Relaxed crystal structures

Cu16Ga15RuSe24S8 (P1), relaxed in r2SCAN:
{"group": "P1", "cell": {"a": 12.288, "b": 12.354, "c": 11.021, "alpha": 63.51, "beta": 63.32, "gamma": 78.45}, "sites": [["Cu", "1a", 0.6177, 0.617, 0.6328], ["Cu", "1a", 0.8831, 0.1299, 0.9886], ["Cu", "1a", 0.1122, 0.871, 0.0021], ["Cu", "1a", 0.3801, 0.3877, 0.3603], ["Cu", "1a", 0.6188, 0.1211, 0.3728], ["Cu", "1a", 0.8751, 0.6311, 0.7408], ["Cu", "1a", 0.1156, 0.3684, 0.7555], ["Cu", "1a", 0.3791, 0.8847, 0.1153], ["Cu", "1a", 0.6129, 0.6151, 0.1299], ["Cu", "1a", 0.8795, 0.1349, 0.4902], ["Cu", "1a", 0.1146, 0.8682, 0.5045], ["Cu", "1a", 0.3818, 0.3815, 0.8689], ["Cu", "1a", 0.6122, 0.1219, 0.8823], ["Cu", "1a", 0.8783, 0.633, 0.2393], ["Cu", "1a", 0.1154, 0.3703, 0.2544], ["Cu", "1a", 0.3792, 0.8855, 0.6134], ["Ru", "1a", 0.6155, 0.3844, 0.0215], ["Ga", "1a", 0.8718, 0.3753, 0.6367], ["Ga", "1a", 0.1186, 0.6298, 0.382], ["Ga", "1a", 0.3666, 0.6311, 0.0076], ["Ga", "1a", 0.619, 0.8808, 0.7562], ["Ga", "1a", 0.8728, 0.8732, 0.3839], ["Ga", "1a", 0.1211, 0.1295, 0.1323], ["Ga", "1a", 0.3747, 0.125, 0.7555], ["Ga", "1a", 0.6211, 0.3798, 0.5056], ["Ga", "1a", 0.8743, 0.3687, 0.1311], ["Ga", "1a", 0.1192, 0.6291, 0.8808], ["Ga", "1a", 0.3744, 0.6231, 0.5079], ["Ga", "1a", 0.62, 0.8789, 0.2571], ["Ga", "1a", 0.8731, 0.8733, 0.8818], ["Ga", "1a", 0.1208, 0.1302, 0.6295], ["Ga", "1a", 0.3769, 0.1266, 0.2522], ["Se", "1a", -0.0028, 0.0014, 0.6265], ["Se", "1a", 0.7404, 0.4996, 0.7658], ["Se", "1a", 0.7469, 0.2489, 0.6315], ["Se", "1a", 0.5045, 0.2581, 0.0003], ["Se", "1a", 0.2416, 0.7605, 0.129], ["Se", "1a", 0.2461, 0.5, 0.0049], ["Se", "1a", -0.0047, 0.5015, 0.3786], ["Se", "1a", 0.7471, 0.0061, 0.5017], ["Se", "1a", 0.7465, 0.7467, 0.3824], ["Se", "1a", 0.4961, 0.7529, 0.7514], ["Se", "1a", 0.2492, 0.2556, 0.8777], ["Se", "1a", 0.247, 0.9994, 0.755], ["Se", "1a", -0.0023, 0.0008, 0.1288], ["Se", "1a", 0.7479, 0.5027, 0.25], ["Se", "1a", 0.7502, 0.2445, 0.124], ["Se", "1a", 0.4981, 0.2527, 0.4989], ["Se", "1a", 0.2475, 0.755, 0.6267], ["Se", "1a", 0.2465, 0.4987, 0.5058], ["Se", "1a", -0.0036, 0.5015, 0.876], ["Se", "1a", 0.747, 0.0041, 0.0023], ["Se", "1a", 0.7453, 0.7485, 0.8805], ["Se", "1a", 0.4975, 0.7506, 0.2513], ["Se", "1a", 0.2482, 0.2554, 0.3761], ["Se", "1a", 0.2477, 0.999, 0.2564], ["S", "1a", -0.0017, 0.2511, 0.7512], ["S", "1a", 0.4873, 0.5106, 0.1251], ["S", "1a", -0.0052, 0.7504, 0.5047], ["S", "1a", 0.4968, 0.0034, 0.877], ["S", "1a", -0.0017, 0.2518, 0.2518], ["S", "1a", 0.4978, 0.5013, 0.6273], ["S", "1a", -0.0041, 0.7515, 0.0011], ["S", "1a", 0.4975, 0.0022, 0.3752]]}

Cu2Ga2Se3S (C2), relaxed in HSEsol:
{"group": "C2", "cell": {"a": 12.127, "b": 5.518, "c": 5.497, "beta": 116.61}, "sites": [["Cu", "4c", 0.1181, 0, 0.8532], ["Ga", "4c", 0.1232, 0.4811, 0.3787], ["Se", "2a", 0, 0.7375, 0], ["Se", "4c", 0.2501, 0.7354, 0.7542], ["S", "2b", 0, 0.2446, 0.5]]}
